Relaxed structures: P21/c HfO2(10-1) on P4/ncc Sr3SiO5(100)

2 cells of HfO2(10-1) on 1 of Sr3SiO5(100), with [101] along [010]; the film is strained by +4.3% and +3.0% in the plane and −4.0% along its normal. The learned potential PET-MAD placed the film on the substrate, for up to three pairs of terminations. DFT then relaxed up to 6 Å on each side of the interface, with the rest of the substrate held and the rest of the film rigid, and the same atoms of each slab alone.

The interface (40 Hf, 140 O, 12 Si and 36 Sr atoms), relaxed in r2SCAN+rVV10:
228
Lattice="6.9025 0 0 0 10.7872 0 0 0 53.76" pbc="T T F"
Sr 4.729 2.333 7.29
Sr 2.176 7.723 7.29
O 2.032 5.177 7.647
O 4.874 10.574 7.65
O 2.456 0.977 7.73
O 4.451 6.366 7.728
Si 3.523 0.036 8.525
O 6.629 2.451 8.539
Si 3.382 5.429 8.525
O 0.276 7.843 8.538
Sr 6.69 5.361 8.618
Sr 0.217 10.761 8.618
O 4.118 4.04 8.973
O 2.786 9.432 8.969
Sr 2.041 2.693 9.662
Sr 4.866 8.086 9.658
O 3.978 0.961 9.802
O 2.927 6.358 9.799
Sr 5.478 2.701 10.71
Sr 1.428 8.096 10.709
O 0.696 4.364 10.871
O 6.21 9.758 10.87
O 1.068 0.925 11.152
O 5.834 6.317 11.15
Si 0.01 5.377 11.943
Si 6.894 10.771 11.944
Sr 3.45 0.064 12.025
O 3.414 3.016 12.009
Sr 3.454 5.458 12.023
O 3.488 8.409 12.011
O 5.826 0.995 12.676
O 1.076 6.388 12.676
O 6.178 4.399 13.028
O 0.725 9.792 13.028
Sr 1.28 2.697 13.231
Sr 5.623 8.09 13.231
Sr 4.731 2.697 14.123
Sr 2.172 8.09 14.123
O 2.726 0.995 14.327
O 4.176 6.388 14.327
O 2.375 4.399 14.678
O 4.527 9.792 14.678
Si 3.451 0 15.403
O 0 2.415 15.403
Sr 0 5.318 15.403
Si 3.451 5.394 15.403
O 0 7.809 15.403
Sr 0 10.712 15.403
O 4.527 4.399 16.128
O 2.375 9.792 16.128
O 4.176 0.995 16.479
O 2.726 6.388 16.479
Sr 2.172 2.697 16.682
Sr 4.731 8.09 16.682
Sr 5.623 2.697 17.574
Sr 1.28 8.09 17.574
O 0.725 4.399 17.778
O 6.178 9.792 17.778
O 1.076 0.995 18.129
O 5.826 6.388 18.129
Si 0 0 18.854
Sr 3.451 0.075 18.854
O 3.451 2.979 18.854
Si 0 5.394 18.854
Sr 3.451 5.469 18.854
O 3.451 8.372 18.854
O 5.826 0.995 19.579
O 1.076 6.388 19.579
O 6.178 4.399 19.93
O 0.725 9.792 19.93
Sr 1.28 2.697 20.134
Sr 5.623 8.09 20.134
Sr 4.731 2.697 21.026
Sr 2.172 8.09 21.026
O 2.726 0.995 21.229
O 4.176 6.388 21.229
O 2.375 4.399 21.58
O 4.527 9.792 21.58
Si 3.45 0.009 22.303
O 6.86 2.385 22.273
Sr 0.017 5.322 22.267
Si 3.445 5.405 22.297
O 0.038 7.791 22.276
Sr 6.886 10.706 22.295
O 4.56 4.505 23.077
O 2.332 9.887 23.064
O 4.207 0.98 23.37
O 2.693 6.388 23.352
Sr 1.976 2.677 23.616
Sr 4.895 8.094 23.567
Sr 5.498 2.699 24.558
O 0.42 4.391 24.608
Sr 1.389 8.059 24.563
O 6.552 9.77 24.705
O 6.215 6.697 25.331
O 0.513 1.413 25.401
Sr 3.635 5.414 25.549
O 3.578 8.398 25.501
Sr 3.368 0.029 25.633
O 3.295 3.006 25.568
Si 6.902 5.321 25.856
Si 0.012 10.753 25.948
O 1.409 5.608 26.677
O 5.789 4.58 26.825
O 5.522 10.744 26.832
O 1.281 10.241 26.864
Sr 5.192 8.111 27.134
Sr 1.761 2.665 27.297
O 3.8 6.194 27.929
O 3.335 0.805 28.031
Hf 1.87 5.696 28.669
O 6.699 6.628 28.704
O 6.831 1.231 28.777
Hf 5.314 5.138 28.844
O 6.749 9.37 28.821
Hf 5.072 0.092 28.891
Hf 1.673 10.613 28.929
O 0.45 4.111 28.969
O 3.446 9.388 29.107
O 3.207 4.172 29.248
O 1.954 7.236 29.922
O 1.989 1.669 29.991
Hf 6.853 7.965 30.301
Hf 0.057 2.547 30.381
O 4.841 1.473 30.484
O 4.89 6.875 30.498
O 5.363 4.069 30.686
Hf 3.34 2.958 30.881
Hf 3.44 8.371 30.884
O 5.308 9.524 30.862
O 1.472 9.518 30.989
O 1.405 3.687 31.513
O 0.186 6.394 31.729
O 0.117 1.019 31.78
Hf 5.092 0.292 32.321
Hf 5.128 5.7 32.298
O 3.066 6.768 32.436
O 3.081 1.342 32.478
O 3.596 4.178 32.642
O 3.47 9.532 32.658
Hf 1.534 5.27 32.799
Hf 1.519 10.705 32.779
O 6.43 4.626 33.472
O 6.43 10.019 33.472
O 5.281 1.925 33.557
O 5.281 7.319 33.557
Hf 3.284 2.554 34.224
Hf 3.284 7.947 34.224
O 1.257 1.481 34.346
O 1.257 6.874 34.346
O 1.756 4.061 34.574
O 1.756 9.455 34.574
Hf 6.634 2.992 34.697
Hf 6.634 8.386 34.697
O 3.485 0.917 35.448
O 4.635 3.618 35.366
O 3.485 6.31 35.448
O 4.635 9.011 35.366
Hf 1.49 0.297 36.119
Hf 1.49 5.691 36.119
O 6.37 1.368 36.245
O 6.37 6.761 36.245
O 6.86 4.179 36.467
O 6.86 9.573 36.467
Hf 4.836 5.248 36.592
Hf 4.836 10.642 36.592
O 1.692 1.925 37.348
O 2.841 4.626 37.263
O 1.692 7.319 37.348
O 2.841 10.019 37.263
Hf 6.597 2.554 38.015
Hf 6.597 7.947 38.015
O 4.57 1.481 38.136
O 4.57 6.874 38.136
O 5.069 4.061 38.364
O 5.069 9.455 38.364
Hf 3.044 2.992 38.488
Hf 3.044 8.386 38.488
O 6.798 0.917 39.238
O 1.046 3.618 39.157
O 6.798 6.31 39.238
O 1.046 9.011 39.157
Hf 4.804 0.297 39.91
Hf 4.804 5.691 39.91
O 2.781 1.368 40.036
O 2.781 6.761 40.036
O 3.271 4.179 40.257
O 3.271 9.573 40.257
Hf 1.246 5.248 40.383
Hf 1.246 10.642 40.383
O 5.005 1.925 41.138
O 6.154 4.626 41.053
O 5.005 7.319 41.138
O 6.154 10.019 41.053
O 0.93 1.469 41.825
O 0.93 6.863 41.825
Hf 3.001 2.493 41.915
Hf 3.001 7.886 41.915
Hf 6.33 2.994 42.241
O 1.436 4.087 42.157
Hf 6.33 8.387 42.241
O 1.436 9.48 42.157
O 3.354 0.608 42.764
O 3.354 6.002 42.764
O 4.398 3.459 43.131
O 4.398 8.853 43.131
Hf 1.262 0.282 43.556
Hf 1.262 5.676 43.556
O 6.268 1.361 43.948
O 6.268 6.755 43.948
O 1.99 2.224 44.004
O 1.99 7.618 44.004
O 6.572 4.222 44.109
O 6.572 9.615 44.109
Hf 4.556 5.338 44.268
Hf 4.556 10.731 44.268
O 2.481 4.852 44.945
O 2.481 10.246 44.945
Hf 6.089 2.744 45.481
Hf 6.089 8.137 45.481
O 4.324 1.548 45.643
Hf 2.729 2.956 45.623
O 4.324 6.942 45.643
Hf 2.729 8.35 45.623
O 4.646 4.055 45.949
O 4.646 9.449 45.949
O 0.913 2.681 46.478
O 0.913 8.075 46.478

The strained slab of P21/c HfO2(10-1) alone (40 Hf and 80 O atoms), relaxed in r2SCAN+rVV10:
120
Lattice="6.9025 0 0 0 10.7872 0 0 0 32" pbc="T T F"
O 3.622 5.385 6.837
O 3.622 10.778 6.837
O 6.79 1.353 7.367
O 6.79 6.747 7.367
Hf 1.808 0.255 7.695
O 0.215 4.245 7.674
Hf 1.808 5.648 7.695
O 0.215 9.638 7.674
Hf 5.345 0.047 7.833
Hf 5.345 5.441 7.833
O 2.05 2.15 8.377
O 2.05 7.544 8.377
Hf 6.884 2.642 9.039
Hf 6.884 8.036 9.039
O 4.86 1.52 9.2
O 4.86 6.913 9.2
O 2.539 4.915 9.31
O 2.539 10.309 9.31
O 5.164 4.054 9.359
O 5.164 9.447 9.359
Hf 3.275 2.97 9.753
Hf 3.275 8.363 9.753
O 0.132 0.755 10.172
O 0.132 6.149 10.172
O 1.177 3.303 10.544
O 1.177 8.696 10.544
Hf 5.105 0.286 11.071
O 3.091 1.382 11.144
Hf 5.105 5.679 11.071
O 3.091 6.775 11.144
Hf 1.532 5.188 11.395
Hf 1.532 10.582 11.395
O 3.603 4.154 11.482
O 3.603 9.548 11.482
O 6.427 4.618 12.168
O 6.427 10.011 12.168
O 5.278 1.917 12.253
O 5.278 7.311 12.253
Hf 3.28 2.546 12.921
Hf 3.28 7.939 12.921
O 1.254 1.473 13.042
O 1.254 6.866 13.042
O 1.753 4.053 13.27
O 1.753 9.447 13.27
Hf 6.63 2.984 13.394
Hf 6.63 8.378 13.394
O 3.481 0.909 14.144
O 4.632 3.61 14.063
O 3.481 6.302 14.144
O 4.632 9.003 14.063
Hf 1.487 0.29 14.816
Hf 1.487 5.683 14.816
O 6.367 1.36 14.941
O 6.367 6.754 14.941
O 6.857 4.171 15.163
O 6.857 9.565 15.163
Hf 4.832 5.24 15.289
Hf 4.832 10.633 15.289
O 1.688 1.917 16.044
O 2.838 4.618 15.959
O 1.688 7.311 16.044
O 2.838 10.011 15.959
Hf 6.593 2.546 16.711
Hf 6.593 7.939 16.711
O 4.567 1.473 16.833
O 4.567 6.866 16.833
O 5.066 4.053 17.061
O 5.066 9.447 17.061
Hf 3.041 2.984 17.184
Hf 3.041 8.378 17.184
O 6.795 0.909 17.935
O 1.042 3.61 17.854
O 6.795 6.302 17.935
O 1.042 9.003 17.854
Hf 4.8 0.29 18.607
Hf 4.8 5.683 18.607
O 2.778 1.36 18.732
O 2.778 6.754 18.732
O 3.267 4.171 18.954
O 3.267 9.565 18.954
Hf 1.243 5.24 19.079
Hf 1.243 10.633 19.079
O 6.151 4.618 19.75
O 6.151 10.011 19.75
O 5.002 1.917 19.835
O 5.002 7.311 19.835
O 0.927 1.461 20.522
O 0.927 6.855 20.522
Hf 2.998 2.485 20.611
Hf 2.998 7.878 20.611
Hf 6.327 2.986 20.937
O 1.433 4.079 20.853
Hf 6.327 8.38 20.937
O 1.433 9.473 20.853
O 3.351 0.6 21.461
O 3.351 5.994 21.461
O 4.395 3.451 21.827
O 4.395 8.845 21.827
Hf 1.259 0.274 22.252
Hf 1.259 5.668 22.252
O 6.264 1.353 22.644
O 6.264 6.747 22.644
O 1.987 2.216 22.7
O 1.987 7.61 22.7
O 6.569 4.214 22.805
O 6.569 9.607 22.805
Hf 4.553 5.33 22.965
Hf 4.553 10.723 22.965
O 2.478 4.844 23.641
O 2.478 10.238 23.641
Hf 6.086 2.736 24.177
Hf 6.086 8.129 24.177
O 4.32 1.54 24.339
Hf 2.726 2.948 24.32
O 4.32 6.934 24.339
Hf 2.726 8.342 24.32
O 4.643 4.047 24.646
O 4.643 9.441 24.646
O 0.91 2.673 25.174
O 0.91 8.067 25.174

The interface (40 Hf, 140 O, 12 Si and 36 Sr atoms), relaxed in r2SCAN+rVV10:
228
Lattice="6.9025 0 0 0 10.7872 0 0 0 53.76" pbc="T T F"
Sr 1.379 2.728 6.728
Sr 2.301 7.944 7.49
O 2.42 0.86 7.603
O 4.374 6.329 7.707
O 2.122 4.748 7.766
O 4.688 10.012 7.827
Si 3.477 0.022 8.542
O 0.049 2.483 8.477
Si 3.386 5.408 8.601
O 0.256 7.854 8.552
Sr 6.663 5.446 8.738
Sr 0.043 10.716 8.695
O 2.541 9.627 9.236
O 4.21 4.302 9.445
O 4.049 0.985 9.728
O 2.734 6.494 9.657
Sr 4.805 8.144 9.687
Sr 2.24 2.716 9.895
Sr 5.567 2.67 10.612
Sr 1.348 8.122 10.791
O 0.727 4.368 10.925
O 6.169 9.777 10.931
O 1.052 0.953 11.201
O 5.871 6.356 11.179
Sr 3.483 5.466 11.95
Sr 3.472 0.047 12.011
Si 0.015 5.379 11.987
O 3.49 8.368 12.027
Si 6.893 10.784 11.993
O 3.437 2.964 12.055
O 5.826 0.995 12.71
O 1.076 6.388 12.71
O 6.178 4.399 13.062
O 0.725 9.792 13.062
Sr 1.28 2.697 13.265
Sr 5.623 8.09 13.265
Sr 4.731 2.697 14.157
Sr 2.172 8.09 14.157
O 2.726 0.995 14.361
O 4.176 6.388 14.361
O 2.375 4.399 14.712
O 4.527 9.792 14.712
Si 3.451 0 15.437
O 0 2.415 15.437
Sr 0 5.318 15.437
Si 3.451 5.394 15.437
O 0 7.809 15.437
Sr 0 10.712 15.437
O 4.527 4.399 16.162
O 2.375 9.792 16.162
O 4.176 0.995 16.513
O 2.726 6.388 16.513
Sr 2.172 2.697 16.716
Sr 4.731 8.09 16.716
Sr 5.623 2.697 17.608
Sr 1.28 8.09 17.608
O 0.725 4.399 17.812
O 6.178 9.792 17.812
O 1.076 0.995 18.163
O 5.826 6.388 18.163
Si 0 0 18.888
Sr 3.451 0.075 18.888
O 3.451 2.979 18.888
Si 0 5.394 18.888
Sr 3.451 5.469 18.888
O 3.451 8.372 18.888
O 5.826 0.995 19.613
O 1.076 6.388 19.613
O 6.178 4.399 19.964
O 0.725 9.792 19.964
Sr 1.28 2.697 20.168
Sr 5.623 8.09 20.168
Sr 4.731 2.697 21.06
Sr 2.172 8.09 21.06
O 2.726 0.995 21.263
O 4.176 6.388 21.263
O 2.375 4.399 21.614
O 4.527 9.792 21.614
O 0.009 2.428 22.324
Sr 0.02 5.318 22.251
Si 3.481 5.375 22.323
Si 3.447 10.785 22.337
O 6.886 7.792 22.413
Sr 6.901 10.732 22.395
O 4.63 4.414 22.936
O 2.363 9.789 23.069
O 4.177 0.979 23.413
O 2.76 6.372 23.402
Sr 2.094 2.719 23.691
Sr 4.722 8.026 23.68
Sr 5.641 2.755 24.47
Sr 1.289 8.026 24.532
O 0.632 4.839 24.707
O 0.836 0.91 24.976
O 6.269 9.5 25.043
O 3.496 3.263 25.492
O 5.386 6.203 25.528
Sr 3.143 0.044 25.697
O 3.373 8.396 25.748
Sr 2.996 5.519 25.805
Si 6.668 0.078 25.864
Si 6.69 5.369 25.987
O 5.382 0.962 26.221
O 6.453 4.104 27.023
O 0.639 6.35 27.016
Sr 5.355 8.184 27.104
O 0.38 10.3 27.323
Sr 4.337 2.749 27.569
O 3.04 0.723 28.033
O 2.482 4.563 28.26
Hf 0.521 4.896 28.743
O 4.875 6.964 29.166
O 5.089 9.611 29.206
Hf 0.028 10.656 29.235
O 5.232 4.316 29.398
O 5.514 1.342 29.488
Hf 3.668 0.202 29.712
Hf 3.582 5.513 29.689
O 1.515 6.289 29.963
O 0.541 3.433 30.198
O 0.352 8.89 30.215
O 1.544 0.718 30.291
Hf 5.199 8.21 30.806
Hf 5.382 2.938 30.948
O 3.197 9.283 31.027
O 3.247 3.979 31.11
O 3.748 1.493 31.373
O 3.675 6.733 31.428
Hf 1.633 7.787 31.39
Hf 1.758 2.409 31.485
O 6.555 7.13 31.981
O 6.657 1.825 32.132
O 5.413 9.937 32.126
O 5.456 4.478 32.273
Hf 3.426 5.123 32.912
Hf 3.448 10.482 32.89
O 1.412 4.038 32.998
O 1.39 9.41 32.977
O 1.847 6.618 33.21
Hf 6.774 0.155 33.33
O 1.933 1.191 33.259
Hf 6.776 5.566 33.347
O 4.767 0.783 34.029
O 4.767 6.176 34.029
O 3.618 3.483 34.114
O 3.618 8.877 34.114
Hf 1.62 2.855 34.781
Hf 1.62 8.249 34.781
O 6.496 3.928 34.903
O 6.496 9.321 34.903
O 0.093 1.347 35.13
O 0.093 6.741 35.13
Hf 4.97 2.416 35.254
Hf 4.97 7.81 35.254
O 2.972 1.791 35.923
O 2.972 7.184 35.923
O 1.821 4.492 36.004
O 1.821 9.885 36.004
Hf 6.729 5.111 36.676
Hf 6.729 10.505 36.676
O 4.707 4.04 36.802
O 4.707 9.434 36.802
O 5.197 1.229 37.023
O 5.197 6.623 37.023
Hf 3.172 0.161 37.149
Hf 3.172 5.554 37.149
O 1.178 0.783 37.819
O 1.178 6.176 37.819
O 0.028 3.483 37.904
O 0.028 8.877 37.904
Hf 4.933 2.855 38.571
Hf 4.933 8.249 38.571
O 2.907 3.928 38.693
O 2.907 9.321 38.693
O 3.406 1.347 38.921
O 3.406 6.741 38.921
Hf 1.381 2.416 39.045
Hf 1.381 7.81 39.045
O 6.285 1.791 39.714
O 6.285 7.184 39.714
O 5.135 4.492 39.795
O 5.135 9.885 39.795
Hf 3.14 5.111 40.467
Hf 3.14 10.505 40.467
O 1.118 4.04 40.592
O 1.118 9.434 40.592
O 1.607 1.229 40.814
O 1.607 6.623 40.814
Hf 6.486 0.161 40.939
Hf 6.486 5.554 40.939
O 4.491 0.783 41.61
O 4.491 6.176 41.61
O 3.342 3.483 41.695
O 3.342 8.877 41.695
O 6.17 3.939 42.382
O 6.17 9.333 42.382
Hf 1.338 2.916 42.472
Hf 1.338 8.31 42.472
O 6.675 1.322 42.713
O 6.675 6.715 42.713
Hf 4.667 2.414 42.797
Hf 4.667 7.808 42.797
O 1.691 4.801 43.321
O 1.691 10.194 43.321
O 2.735 1.949 43.688
O 2.735 7.343 43.688
Hf 6.502 5.127 44.112
Hf 6.502 10.52 44.112
O 4.604 4.047 44.504
O 4.604 9.441 44.504
O 0.327 3.184 44.56
O 0.327 8.578 44.56
O 4.909 1.187 44.666
O 4.909 6.58 44.666
Hf 2.893 0.071 44.825
Hf 2.893 5.465 44.825
O 0.818 0.557 45.501
O 0.818 5.95 45.501
Hf 4.426 2.665 46.037
Hf 4.426 8.058 46.037
Hf 1.066 2.452 46.18
O 2.66 3.86 46.2
Hf 1.066 7.846 46.18
O 2.66 9.254 46.2
O 2.983 1.353 46.506
O 2.983 6.747 46.506
O 6.152 2.727 47.035
O 6.152 8.121 47.035

The interface (40 Hf, 140 O, 12 Si and 36 Sr atoms), relaxed in r2SCAN+rVV10:
228
Lattice="6.9025 0 0 0 10.7872 0 0 0 53.76" pbc="T T F"
Sr 1.399 2.707 6.803
Sr 5.506 8.101 6.806
O 2.458 0.873 7.7
O 4.458 6.255 7.702
O 2.205 4.609 7.883
O 4.707 10.009 7.884
Si 3.485 0.018 8.646
O 0.094 2.494 8.58
Si 3.422 5.409 8.647
O 6.808 7.885 8.582
Sr 6.742 5.369 8.893
Sr 0.162 10.765 8.892
O 4.326 4.336 9.492
O 2.573 9.728 9.479
O 4.144 1.005 9.773
O 2.759 6.401 9.766
Sr 2.308 2.75 9.954
Sr 4.598 8.144 9.955
Sr 5.596 2.673 10.716
Sr 1.31 8.068 10.714
O 0.75 4.361 11.044
O 6.154 9.755 11.043
O 1.023 0.96 11.275
O 5.879 6.353 11.275
Sr 3.433 0.053 12.063
O 3.442 2.951 12.137
Si 0.019 5.38 12.092
Sr 3.47 5.446 12.059
O 3.46 8.347 12.136
Si 6.884 10.774 12.092
O 5.826 0.995 12.805
O 1.076 6.388 12.805
O 6.178 4.399 13.156
O 0.725 9.792 13.156
Sr 1.28 2.697 13.36
Sr 5.623 8.09 13.36
Sr 4.731 2.697 14.252
Sr 2.172 8.09 14.252
O 2.726 0.995 14.455
O 4.176 6.388 14.455
O 2.375 4.399 14.807
O 4.527 9.792 14.807
Si 3.451 0 15.531
O 0 2.415 15.531
Sr 0 5.318 15.531
Si 3.451 5.394 15.531
O 0 7.809 15.531
Sr 0 10.712 15.531
O 4.527 4.399 16.256
O 2.375 9.792 16.256
O 4.176 0.995 16.608
O 2.726 6.388 16.608
Sr 2.172 2.697 16.811
Sr 4.731 8.09 16.811
Sr 5.623 2.697 17.703
Sr 1.28 8.09 17.703
O 0.725 4.399 17.907
O 6.178 9.792 17.907
O 1.076 0.995 18.258
O 5.826 6.388 18.258
Si 0 0 18.983
Sr 3.451 0.075 18.983
O 3.451 2.979 18.983
Si 0 5.394 18.983
Sr 3.451 5.469 18.983
O 3.451 8.372 18.983
O 5.826 0.995 19.707
O 1.076 6.388 19.707
O 6.178 4.399 20.059
O 0.725 9.792 20.059
Sr 1.28 2.697 20.262
Sr 5.623 8.09 20.262
Sr 4.731 2.697 21.154
Sr 2.172 8.09 21.154
O 2.726 0.995 21.358
O 4.176 6.388 21.358
O 2.375 4.399 21.709
O 4.527 9.792 21.709
O 6.9 2.497 22.381
Sr 6.872 5.279 22.387
Si 3.467 5.385 22.422
O 6.866 7.755 22.41
Si 3.442 10.777 22.418
Sr 0.059 10.781 22.466
O 4.576 4.432 23.14
O 2.377 9.769 23.149
O 4.176 0.959 23.506
O 2.738 6.317 23.549
Sr 2.104 2.851 23.878
Sr 4.784 8.132 23.891
Sr 5.652 2.641 24.512
Sr 1.177 7.965 24.465
O 0.919 1.035 24.866
O 6.406 9.644 24.987
O 0.41 4.322 25.108
O 6.1 6.611 25.425
Sr 3.319 0.065 25.713
O 3.545 3.11 25.791
O 3.163 8.367 25.841
Si 0.022 0.12 25.855
Sr 3.583 5.57 25.888
Si 6.765 5.366 26.213
O 5.643 0.916 26.42
O 1.2 5.792 27.141
O 1.085 10.507 27.109
O 5.604 4.817 27.282
Sr 4.583 2.581 27.726
Sr 2.005 8.145 27.79
O 3.496 0.476 28.325
O 3.473 6.165 28.398
Hf 1.462 0.167 29.071
Hf 1.577 5.368 29.119
O 6.419 1.205 29.202
O 6.55 6.647 29.197
Hf 5.047 5.359 29.326
O 0.064 4.011 29.41
O 6.856 9.46 29.421
Hf 4.964 10.586 29.571
O 3.074 4.024 29.673
O 2.832 9.524 29.873
O 1.766 1.709 30.315
O 1.783 7.012 30.334
Hf 6.707 2.511 30.818
Hf 6.669 7.845 30.842
O 4.568 1.291 30.976
O 4.638 6.748 30.983
O 5.107 3.959 31.204
O 5.045 9.331 31.258
Hf 3.139 2.872 31.369
Hf 3.095 8.222 31.41
O 1.189 3.614 31.935
O 1.119 8.919 32.015
O 6.816 0.834 32.162
O 6.837 6.222 32.182
Hf 4.858 0.179 32.837
Hf 4.882 5.565 32.785
O 2.824 1.246 32.939
O 2.831 6.627 32.942
O 3.344 4.056 33.145
O 3.313 9.454 33.162
Hf 1.29 5.157 33.29
Hf 1.274 10.537 33.274
O 5.036 1.804 34.047
O 6.186 4.505 33.962
O 5.036 7.198 34.047
O 6.186 9.898 33.962
Hf 3.039 2.432 34.714
Hf 3.039 7.826 34.714
O 1.012 1.359 34.835
O 1.012 6.753 34.835
O 1.512 3.94 35.063
O 1.512 9.334 35.063
Hf 6.389 2.871 35.187
Hf 6.389 8.265 35.187
O 3.24 0.795 35.937
O 4.39 3.496 35.856
O 3.24 6.189 35.937
O 4.39 8.89 35.856
Hf 1.246 0.176 36.609
Hf 1.246 5.57 36.609
O 6.125 1.247 36.735
O 6.125 6.64 36.735
O 6.615 4.058 36.956
O 6.615 9.452 36.956
Hf 4.591 5.127 37.082
Hf 4.591 10.52 37.082
O 1.447 1.804 37.837
O 2.596 4.505 37.752
O 1.447 7.198 37.837
O 2.596 9.898 37.752
Hf 6.352 2.432 38.504
Hf 6.352 7.826 38.504
O 4.326 1.359 38.626
O 4.326 6.753 38.626
O 4.825 3.94 38.854
O 4.825 9.334 38.854
Hf 2.8 2.871 38.977
Hf 2.8 8.265 38.977
O 0.801 3.496 39.647
O 0.801 8.89 39.647
O 6.553 0.795 39.728
O 6.553 6.189 39.728
Hf 4.559 0.176 40.4
Hf 4.559 5.57 40.4
O 2.536 1.247 40.525
O 2.536 6.64 40.525
O 3.026 4.058 40.747
O 3.026 9.452 40.747
Hf 1.002 5.127 40.872
Hf 1.002 10.52 40.872
O 5.91 4.505 41.543
O 5.91 9.898 41.543
O 4.76 1.804 41.628
O 4.76 7.198 41.628
O 0.686 1.348 42.315
O 0.686 6.742 42.315
Hf 2.756 2.371 42.404
Hf 2.756 7.765 42.404
O 1.192 3.966 42.646
O 1.192 9.359 42.646
Hf 6.086 2.873 42.73
Hf 6.086 8.266 42.73
O 3.109 0.487 43.254
O 3.109 5.88 43.254
O 4.153 3.338 43.62
O 4.153 8.732 43.62
Hf 1.018 0.161 44.045
Hf 1.018 5.554 44.045
O 6.023 1.24 44.437
O 6.023 6.634 44.437
O 1.746 2.103 44.493
O 1.746 7.497 44.493
O 6.327 4.1 44.598
O 6.327 9.494 44.598
Hf 4.312 5.216 44.758
Hf 4.312 10.61 44.758
O 2.236 4.731 45.434
O 2.236 10.124 45.434
Hf 5.845 2.622 45.97
Hf 5.845 8.016 45.97
O 4.079 1.427 46.132
Hf 2.484 2.835 46.113
O 4.079 6.821 46.132
Hf 2.484 8.229 46.113
O 4.401 3.934 46.439
O 4.401 9.328 46.439
O 0.669 2.56 46.967
O 0.669 7.954 46.967
